Relaxed surfaces of BGaO3 (R-3c)

Miller indices refer to the conventional cell with roughly a = 4.6 Å, c = 14.2 Å. A slab's termination, or an adsorbate's site, needn't be the most stable one. Unless it was free, the lattice is the bulk crystal's, which may come from another functional.

A (10-14) slab (8 B, 8 Ga and 24 O atoms), relaxed in r2SCAN:
40
Lattice="4.5722 0 0 0 7.0903 0 0 0 23.4604" pbc="T T F"
O 0.789 2.6 6.966
O 3.783 6.145 6.966
B 0.074 3.507 7.649
O 3.248 3.527 7.634
O 1.325 7.073 7.634
B 4.498 7.053 7.649
Ga 2.201 1.794 7.871
Ga 2.371 5.339 7.871
O 3.84 0.9 8.493
O 0.732 4.445 8.493
O 1.581 2.057 9.677
O 2.991 5.602 9.677
Ga 4.539 1.165 10.369
B 2.283 2.961 10.443
O 3.659 2.957 10.39
Ga 0.034 4.711 10.369
O 0.914 6.502 10.39
B 2.289 6.507 10.443
O 2.967 0.318 11.219
O 1.606 3.863 11.219
O 0.681 1.472 12.241
O 3.892 5.017 12.241
B 0.003 2.374 13.017
B 4.569 5.919 13.017
Ga 2.253 0.625 13.092
O 3.2 2.379 13.071
Ga 2.32 4.17 13.092
O 1.372 5.924 13.071
O 0.705 3.279 13.784
O 3.867 6.824 13.784
O 1.554 0.89 14.968
O 3.018 4.435 14.968
Ga 0.085 3.542 15.59
Ga 4.487 7.087 15.59
B 2.212 1.828 15.811
O 3.611 1.808 15.826
O 0.961 5.353 15.826
B 2.36 5.373 15.811
O 1.497 2.736 16.494
O 3.075 6.281 16.494

A (11-26) slab (14 B, 14 Ga and 42 O atoms), relaxed in r2SCAN:
70
Lattice="7.0903 0 0 -2.9484 7.35 0 0 0 27.4289" pbc="T T F"
O -1.366 6.675 7.739
B 2.347 0.43 8.143
O 3.733 0.198 8.221
O 1.752 1.574 8.536
O 0.255 4.359 8.552
Ga 1.138 5.905 8.828
O 2.946 5.234 8.876
Ga 4.635 6.071 8.986
O 4.012 3.134 9.179
B 3.006 3.93 9.504
B -0.596 3.979 9.51
O -0.603 2.684 10.007
O -1.436 4.943 10.129
O 0.169 0.115 10.208
Ga 1.212 1.901 10.26
Ga 4.705 2.039 10.51
O 2.075 3.678 10.506
O 3.052 1.05 10.822
O 0.962 6.177 10.766
B 0.083 7.12 11.274
B 3.497 7.119 11.256
O 5.585 0.714 11.745
O 3.541 5.822 11.721
O 4.464 3.246 11.986
Ga 1.79 4.944 12.059
Ga -1.713 4.989 12.077
O -0.858 6.754 12.217
O 0.917 1.894 12.351
O 0.037 4.107 12.375
B 0.038 2.815 12.867
B 3.559 2.862 12.943
O 3.564 1.583 13.436
O 2.645 3.777 13.4
O 1.475 6.303 13.551
Ga 1.79 0.718 13.714
Ga 5.335 0.718 13.714
O -0.843 2.483 13.877
O 5.078 5.01 14.029
O 4.158 7.204 13.993
B 4.164 5.924 14.486
B 0.594 5.971 14.562
O 0.595 4.679 15.054
O -0.285 6.893 15.078
O 1.49 2.032 15.212
Ga -1.158 3.842 15.37
Ga 2.345 3.797 15.352
O 3.258 5.54 15.442
O 5.086 0.723 15.684
O 4.182 2.964 15.708
B 0.549 1.666 16.154
B 4.225 1.668 16.173
O 0.529 0.387 16.607
O -0.33 2.609 16.663
O -1.443 5.108 16.923
Ga 3.018 6.747 16.919
O 3.412 1.322 17.221
Ga -0.58 6.885 17.169
O 2.068 3.843 17.3
O 1.235 6.103 17.422
B 1.228 4.807 17.919
B 4.716 4.857 17.925
O 3.711 5.652 18.25
Ga 3.087 2.715 18.442
Ga -0.505 2.881 18.601
O 4.777 3.552 18.553
O 0.377 4.427 18.877
O -1.12 7.212 18.893
O -0.153 1.238 19.208
B 1.233 1.006 19.286
O 1.999 2.111 19.69

A (01-18) slab (14 B, 14 Ga and 42 O atoms), relaxed in r2SCAN:
70
Lattice="4.5722 0 0 0 11.5712 0 0 0 24.6323" pbc="T T F"
O 0.396 2.76 6.922
O 4.176 8.546 6.922
B 4.374 1.584 7.336
B 0.198 7.369 7.336
O 3.056 1.502 7.52
O 1.517 7.288 7.52
O 0.603 0.384 7.645
O 3.969 6.17 7.645
Ga 0.039 4.376 7.711
Ga 4.533 10.161 7.711
O 1.708 4.706 8.501
O 2.864 10.492 8.501
Ga 2.21 0.772 8.973
Ga 2.363 6.558 8.973
B 2.294 3.604 9.084
B 2.279 9.39 9.084
O 3.657 3.658 9.19
O 0.915 9.444 9.19
O 1.557 2.558 9.562
O 3.015 8.344 9.562
O 3.868 1.101 10.199
O 0.704 6.887 10.199
O 1.365 0.03 10.654
B 4.558 0.026 10.688
Ga 4.567 2.879 10.732
B 0.014 5.811 10.688
O 3.207 5.816 10.654
Ga 0.006 8.664 10.732
O 0.696 4.713 11.181
O 3.876 10.499 11.181
O 2.969 3.274 11.843
O 1.603 9.059 11.843
O 0.909 2.183 12.316
B 2.285 2.183 12.316
Ga 2.286 5.076 12.316
B 2.287 7.969 12.316
O 3.664 7.969 12.316
Ga 2.286 10.862 12.316
O 2.969 1.093 12.789
O 1.603 6.878 12.789
O 3.876 5.439 13.451
O 0.696 11.224 13.451
Ga 4.567 1.488 13.901
B 4.558 4.341 13.944
Ga 0.006 7.273 13.901
B 0.014 10.126 13.944
O 1.365 4.336 13.978
O 3.207 10.122 13.978
O 3.868 3.265 14.433
O 0.704 9.051 14.433
O 1.557 1.808 15.07
O 3.015 7.593 15.07
O 3.657 0.708 15.442
O 0.915 6.494 15.442
B 2.294 0.762 15.548
B 2.279 6.548 15.548
Ga 2.21 3.594 15.659
Ga 2.363 9.38 15.659
O 2.864 5.446 16.131
O 1.708 11.231 16.131
Ga 4.533 5.776 16.922
Ga 0.039 11.562 16.922
O 0.603 3.982 16.987
O 3.969 9.768 16.987
O 3.056 2.864 17.112
O 1.517 8.65 17.112
B 4.374 2.783 17.296
B 0.198 8.568 17.296
O 0.396 1.606 17.71
O 4.176 7.392 17.71
